Relaxed structures: Fm-3m Au(111) on Pnma NdRhO3(100)

11 cells of Au(111) on 2 of NdRhO3(100), with [2-31] along [010]; the film is strained by +4.3% and −1.1% in the plane and −2.1% along its normal. The learned potential PET-MAD placed the film on the substrate, for up to three pairs of terminations. DFT then relaxed up to 6 Å on each side of the interface, with the rest of the substrate held and the rest of the film rigid, and the same atoms of each slab alone.

The interface (Au55Nd32O96Rh32), relaxed in r2SCAN+rVV10:
215
Lattice="0 7.7688 0 -10.6843 0 0 0 0 48" pbc="T T F"
O -6.232 0.139 7.061
O -0.89 0.139 7.061
O -6.233 3.74 7.063
O -0.891 3.74 7.063
Nd -10.619 5.823 7.642
Nd -5.277 5.823 7.642
O -8.36 1.937 7.884
O -3.018 1.937 7.884
Rh -7.838 0.076 8.178
Rh -2.496 0.076 8.178
Rh -7.841 3.796 8.179
Rh -2.499 3.796 8.179
O -7.502 5.822 8.216
O -2.159 5.822 8.216
Nd -5.384 1.939 8.32
Nd -0.042 1.939 8.32
O -9.66 4.241 9.253
O -4.318 4.241 9.253
O -9.657 7.4 9.254
O -4.315 7.4 9.254
O -7.039 0.324 9.991
O -1.696 0.324 9.991
O -7.04 3.563 9.994
O -1.698 3.563 9.994
Nd -8.158 5.825 10.602
Nd -2.816 5.825 10.602
O -10.144 1.94 10.721
O -4.802 1.94 10.721
Rh -10.665 0.004 11.019
Rh -5.322 0.004 11.019
Rh -10.664 3.874 11.021
Rh -5.322 3.874 11.021
O -5.872 5.824 11.211
O -0.53 5.824 11.211
Nd -7.916 1.942 11.495
Nd -2.574 1.942 11.495
O -8.999 4.293 12.224
O -3.657 4.293 12.224
O -8.999 7.36 12.224
O -3.657 7.36 12.224
O -6.328 0.408 12.852
O -0.986 0.408 12.852
O -6.328 3.476 12.852
O -0.986 3.476 12.852
Nd -10.55 5.827 13.548
Nd -5.208 5.827 13.548
O -8.6 1.942 13.8
O -3.257 1.942 13.8
Rh -8.013 0 13.994
Rh -2.671 0 13.994
Rh -8.013 3.884 13.994
Rh -2.671 3.884 13.994
O -7.427 5.827 14.188
O -2.085 5.827 14.188
Nd -5.477 1.942 14.44
Nd -0.135 1.942 14.44
O -9.698 4.293 15.136
O -4.356 4.293 15.136
O -9.698 7.36 15.136
O -4.356 7.36 15.136
O -7.027 0.408 15.764
O -1.685 0.408 15.764
O -7.027 3.476 15.764
O -1.685 3.476 15.764
Nd -8.148 5.827 16.459
Nd -2.806 5.827 16.459
O -10.098 1.942 16.711
O -4.756 1.942 16.711
Rh -5.342 0 16.905
Rh 0 0 16.905
Rh -5.342 3.884 16.905
Rh 0 3.884 16.905
O -5.928 5.827 17.1
O -0.586 5.827 17.1
Nd -7.879 1.942 17.352
Nd -2.537 1.942 17.352
O -8.999 4.293 18.047
O -3.657 4.293 18.047
O -8.999 7.36 18.047
O -3.657 7.36 18.047
O -6.328 0.408 18.675
O -0.986 0.408 18.675
O -6.328 3.476 18.675
O -0.986 3.476 18.675
Nd -10.55 5.827 19.371
Nd -5.208 5.827 19.371
O -8.6 1.942 19.623
O -3.257 1.942 19.623
Rh -8.013 0 19.817
Rh -2.671 0 19.817
Rh -8.013 3.884 19.817
Rh -2.671 3.884 19.817
O -7.427 5.827 20.011
O -2.085 5.827 20.011
Nd -5.477 1.942 20.263
Nd -0.135 1.942 20.263
O -9.698 4.293 20.959
O -4.356 4.293 20.959
O -9.698 7.36 20.959
O -4.356 7.36 20.959
O -7.027 0.408 21.587
O -1.685 0.408 21.587
O -7.027 3.476 21.587
O -1.685 3.476 21.587
Nd -8.148 5.827 22.282
Nd -2.806 5.827 22.282
O -10.098 1.942 22.534
O -4.756 1.942 22.534
Rh -5.342 0 22.728
Rh 0 0 22.728
Rh -5.342 3.884 22.728
Rh 0 3.884 22.728
O -5.928 5.827 22.922
O -0.586 5.827 22.922
Nd -7.879 1.942 23.174
Nd -2.537 1.942 23.174
O -8.999 4.293 23.87
O -3.657 4.293 23.87
O -8.999 7.36 23.87
O -3.657 7.36 23.87
O -6.353 0.404 24.493
O -0.969 0.394 24.479
O -6.357 3.484 24.498
O -0.975 3.485 24.479
Nd -10.565 5.831 25.183
Nd -5.244 5.824 25.261
O -8.604 1.934 25.448
O -3.253 1.945 25.474
Rh -2.661 0.009 25.622
Rh -2.665 3.882 25.624
Rh -8.042 7.762 25.648
Rh -8.046 3.875 25.651
O -7.494 5.818 25.829
O -2.105 5.83 25.855
Nd -5.499 1.942 26.112
Nd -0.152 1.936 26.076
O -4.339 4.167 26.726
O -4.333 7.485 26.707
O -9.734 4.291 26.77
O -9.713 7.343 26.771
O -7.033 0.387 27.401
O -1.657 0.42 27.392
O -7.049 3.475 27.403
O -1.673 3.5 27.392
Nd -8.049 5.811 28.148
Nd -2.829 5.835 28.099
O -5.71 5.834 28.18
O -10.077 1.946 28.293
O -4.998 1.95 28.498
Rh -10.635 3.929 28.558
Rh -5.385 3.963 28.643
Rh -10.642 7.737 28.605
Rh -5.344 7.703 28.622
Nd -2.725 1.953 28.793
Nd -7.88 1.923 28.927
O -0.57 5.829 28.929
O -3.618 4.16 29.543
O -8.901 7.505 29.527
O -3.548 7.567 29.488
O -8.941 4.079 29.571
Au -6.604 4.421 31.105
Au -0.311 0.783 31.246
Au -6.095 7.25 31.175
Au -1.014 5.761 31.36
Au -5.034 2.155 31.514
Au -9.844 3.514 31.488
Au -3.876 5.059 31.528
Au -8.908 6.584 31.52
Au -3.075 0.117 31.587
Au -1.938 2.975 31.578
Au -7.797 1.603 31.838
Au -7.112 6.037 33.645
Au -10.058 5.36 33.745
Au -3.267 1.813 33.813
Au -0.265 2.498 33.808
Au -8.079 3.359 33.837
Au -5.223 3.901 33.782
Au -2.228 4.655 33.821
Au -4.271 6.642 33.779
Au -1.334 7.46 33.767
Au -9.151 0.352 33.865
Au -6.098 1.001 33.889
Au -4.496 0.652 36.103
Au -1.582 1.358 36.103
Au -9.352 2.064 36.103
Au -6.438 2.77 36.103
Au -3.524 3.477 36.103
Au -0.611 4.183 36.103
Au -8.381 4.889 36.103
Au -5.467 5.595 36.103
Au -2.553 6.302 36.103
Au -10.323 7.008 36.103
Au -7.41 7.714 36.103
Au -2.863 0.19 38.417
Au -10.633 0.896 38.417
Au -7.719 1.602 38.417
Au -4.806 2.308 38.417
Au -1.892 3.015 38.417
Au -9.662 3.721 38.417
Au -6.748 4.427 38.417
Au -3.834 5.133 38.417
Au -0.92 5.84 38.417
Au -8.691 6.546 38.417
Au -5.777 7.252 38.417
Au -9 0.439 40.785
Au -6.086 1.146 40.785
Au -3.172 1.852 40.785
Au -0.258 2.558 40.785
Au -8.029 3.264 40.785
Au -5.115 3.971 40.785
Au -2.201 4.677 40.785
Au -9.971 5.383 40.785
Au -7.058 6.089 40.785
Au -4.144 6.796 40.785
Au -1.23 7.502 40.785

The strained slab of Fm-3m Au(111) alone (Au55), relaxed in r2SCAN+rVV10:
55
Lattice="0 7.7688 0 -10.6843 0 0 0 0 22.4" pbc="T T F"
Au -2.947 0.053 6.588
Au -0.033 0.759 6.588
Au -7.803 1.464 6.587
Au -4.891 2.17 6.587
Au -1.975 2.877 6.588
Au -9.745 3.583 6.588
Au -6.832 4.29 6.587
Au -3.919 4.995 6.588
Au -1.006 5.701 6.589
Au -8.775 6.408 6.588
Au -5.861 7.114 6.588
Au -9.069 0.337 8.909
Au -6.155 1.043 8.909
Au -3.242 1.749 8.909
Au -0.327 2.456 8.909
Au -8.098 3.162 8.909
Au -5.185 3.868 8.909
Au -2.271 4.574 8.909
Au -10.04 5.281 8.909
Au -7.126 5.987 8.909
Au -4.213 6.693 8.909
Au -1.299 7.4 8.909
Au -4.518 0.635 11.202
Au -1.604 1.341 11.202
Au -9.375 2.047 11.202
Au -6.461 2.753 11.202
Au -3.547 3.46 11.202
Au -0.633 4.166 11.202
Au -8.403 4.872 11.202
Au -5.489 5.578 11.202
Au -2.576 6.285 11.202
Au -10.346 6.991 11.202
Au -7.432 7.697 11.202
Au -2.885 0.172 13.516
Au -10.656 0.879 13.516
Au -7.742 1.585 13.516
Au -4.828 2.291 13.516
Au -1.914 2.997 13.516
Au -9.684 3.704 13.516
Au -6.771 4.41 13.516
Au -3.857 5.116 13.516
Au -0.943 5.822 13.516
Au -8.713 6.529 13.516
Au -5.799 7.235 13.516
Au -9.023 0.422 15.883
Au -6.109 1.128 15.883
Au -3.195 1.835 15.883
Au -0.281 2.541 15.883
Au -8.051 3.247 15.883
Au -5.137 3.953 15.883
Au -2.224 4.66 15.883
Au -9.994 5.366 15.883
Au -7.08 6.072 15.883
Au -4.166 6.778 15.883
Au -1.252 7.485 15.883

The interface (Au55Nd32O96Rh32), relaxed in r2SCAN+rVV10:
215
Lattice="0 7.7688 0 -10.6843 0 0 0 0 48" pbc="T T F"
O -9.947 3.733 7.035
O -4.605 3.733 7.035
O -6.288 0.103 7.064
O -0.945 0.103 7.064
Nd -5.366 5.808 7.723
Nd -0.024 5.808 7.723
O -8.24 1.857 7.816
O -2.898 1.857 7.816
O -7.682 5.692 8.184
O -2.34 5.692 8.184
Rh -7.896 7.741 8.21
Rh -2.554 7.741 8.21
Nd -5.469 1.9 8.291
Nd -0.127 1.9 8.291
Rh -8.351 3.689 8.284
Rh -3.009 3.689 8.284
O -9.703 7.432 9.257
O -4.361 7.432 9.257
O -9.689 4.467 9.495
O -4.347 4.467 9.495
O -6.922 3.406 9.84
O -1.58 3.406 9.84
O -7.043 0.295 10.008
O -1.701 0.295 10.008
O -10.122 1.937 10.722
O -4.78 1.937 10.722
Nd -8.109 5.853 10.67
Nd -2.767 5.853 10.67
Rh -10.659 0.008 11.053
Rh -5.317 0.008 11.053
Rh -10.675 3.849 11.099
Rh -5.332 3.849 11.099
O -5.87 5.814 11.269
O -0.528 5.814 11.269
Nd -7.881 1.961 11.493
Nd -2.539 1.961 11.493
O -8.999 4.293 12.261
O -3.657 4.293 12.261
O -8.999 7.36 12.261
O -3.657 7.36 12.261
O -6.328 0.408 12.889
O -0.986 0.408 12.889
O -6.328 3.476 12.889
O -0.986 3.476 12.889
Nd -10.55 5.827 13.584
Nd -5.208 5.827 13.584
O -8.6 1.942 13.836
O -3.257 1.942 13.836
Rh -8.013 0 14.03
Rh -2.671 0 14.03
Rh -8.013 3.884 14.03
Rh -2.671 3.884 14.03
O -7.427 5.827 14.225
O -2.085 5.827 14.225
Nd -5.477 1.942 14.477
Nd -0.135 1.942 14.477
O -9.698 4.293 15.172
O -4.356 4.293 15.172
O -9.698 7.36 15.172
O -4.356 7.36 15.172
O -7.027 0.408 15.8
O -1.685 0.408 15.8
O -7.027 3.476 15.8
O -1.685 3.476 15.8
Nd -8.148 5.827 16.496
Nd -2.806 5.827 16.496
O -10.098 1.942 16.748
O -4.756 1.942 16.748
Rh -5.342 0 16.942
Rh 0 0 16.942
Rh -5.342 3.884 16.942
Rh 0 3.884 16.942
O -5.928 5.827 17.136
O -0.586 5.827 17.136
Nd -7.879 1.942 17.388
Nd -2.537 1.942 17.388
O -8.999 4.293 18.084
O -3.657 4.293 18.084
O -8.999 7.36 18.084
O -3.657 7.36 18.084
O -6.328 0.408 18.712
O -0.986 0.408 18.712
O -6.328 3.476 18.712
O -0.986 3.476 18.712
Nd -10.55 5.827 19.407
Nd -5.208 5.827 19.407
O -8.6 1.942 19.659
O -3.257 1.942 19.659
Rh -8.013 0 19.853
Rh -2.671 0 19.853
Rh -8.013 3.884 19.853
Rh -2.671 3.884 19.853
O -7.427 5.827 20.047
O -2.085 5.827 20.047
Nd -5.477 1.942 20.299
Nd -0.135 1.942 20.299
O -9.698 4.293 20.995
O -4.356 4.293 20.995
O -9.698 7.36 20.995
O -4.356 7.36 20.995
O -7.027 0.408 21.623
O -1.685 0.408 21.623
O -7.027 3.476 21.623
O -1.685 3.476 21.623
Nd -8.148 5.827 22.319
Nd -2.806 5.827 22.319
O -10.098 1.942 22.571
O -4.756 1.942 22.571
Rh -5.342 0 22.765
Rh 0 0 22.765
Rh -5.342 3.884 22.765
Rh 0 3.884 22.765
O -5.928 5.827 22.959
O -0.586 5.827 22.959
Nd -7.879 1.942 23.211
Nd -2.537 1.942 23.211
O -8.999 4.293 23.907
O -3.657 4.293 23.907
O -8.999 7.36 23.907
O -3.657 7.36 23.907
O -6.342 0.381 24.525
O -0.977 0.377 24.506
O -6.32 3.479 24.522
O -0.953 3.486 24.507
Nd -10.525 5.796 25.251
Nd -5.207 5.794 25.34
O -8.548 1.957 25.503
O -3.21 1.958 25.535
Rh -2.613 3.912 25.646
Rh -7.999 3.912 25.655
Rh -8.031 7.764 25.662
Rh -2.649 7.765 25.658
O -7.468 5.84 25.853
O -2.078 5.838 25.965
Nd -5.466 1.9 26.1
Nd -0.086 1.887 26.055
O -9.717 7.403 26.782
O -4.321 7.493 26.753
O -4.179 4.188 26.945
O -9.569 4.377 26.964
O -6.916 3.418 27.233
O -1.522 3.398 27.203
O -7.056 0.381 27.434
O -1.656 0.401 27.416
O -5.763 5.885 28.145
Nd -2.823 5.813 28.233
Nd -8.098 5.874 28.183
O -10.223 2.033 28.361
O -5.094 1.994 28.531
Rh -10.674 0.044 28.644
Nd -2.8 1.965 28.636
Rh -0.179 4.013 28.637
Rh -5.487 4.037 28.663
Rh -5.391 7.742 28.65
Nd -7.988 1.976 28.809
O -0.572 5.945 28.977
O -3.581 7.612 29.477
O -1.924 3.892 29.646
O -7.25 4.096 29.607
O -8.952 7.57 29.577
Au -4.442 4.953 31.129
Au -6.25 7.388 31.218
Au -0.521 0.894 31.257
Au -10.048 3.648 31.322
Au -5.222 2.255 31.488
Au -1.175 5.842 31.478
Au -9.11 6.58 31.539
Au -2.374 3.02 31.619
Au -3.341 7.705 31.578
Au -7.191 4.497 31.671
Au -8.148 1.65 31.781
Au -4.993 0.624 33.799
Au -2.115 1.316 33.771
Au -9.956 2.053 33.801
Au -4.016 3.493 33.795
Au -1.058 4.211 33.813
Au -8.909 4.897 33.805
Au -5.87 5.648 33.76
Au -3.024 6.216 33.81
Au -0.127 7.056 33.8
Au -6.868 2.819 33.912
Au -7.849 7.65 33.859
Au -9.556 0.39 36.117
Au -6.642 1.096 36.117
Au -3.728 1.802 36.117
Au -0.814 2.509 36.117
Au -8.585 3.215 36.117
Au -5.671 3.921 36.117
Au -2.757 4.628 36.117
Au -10.527 5.334 36.117
Au -7.613 6.04 36.117
Au -4.699 6.746 36.117
Au -1.786 7.452 36.117
Au -3.418 0.146 38.431
Au -0.504 0.852 38.431
Au -8.275 1.558 38.431
Au -5.361 2.265 38.431
Au -2.447 2.971 38.431
Au -10.217 3.677 38.431
Au -7.303 4.383 38.431
Au -4.39 5.09 38.431
Au -1.476 5.796 38.431
Au -9.246 6.502 38.431
Au -6.332 7.208 38.431
Au -5.051 0.602 40.798
Au -2.138 1.309 40.798
Au -9.908 2.015 40.798
Au -6.994 2.721 40.798
Au -4.08 3.427 40.798
Au -1.166 4.134 40.798
Au -8.937 4.84 40.798
Au -6.023 5.546 40.798
Au -3.109 6.253 40.798
Au -0.195 6.959 40.798
Au -7.965 7.665 40.798
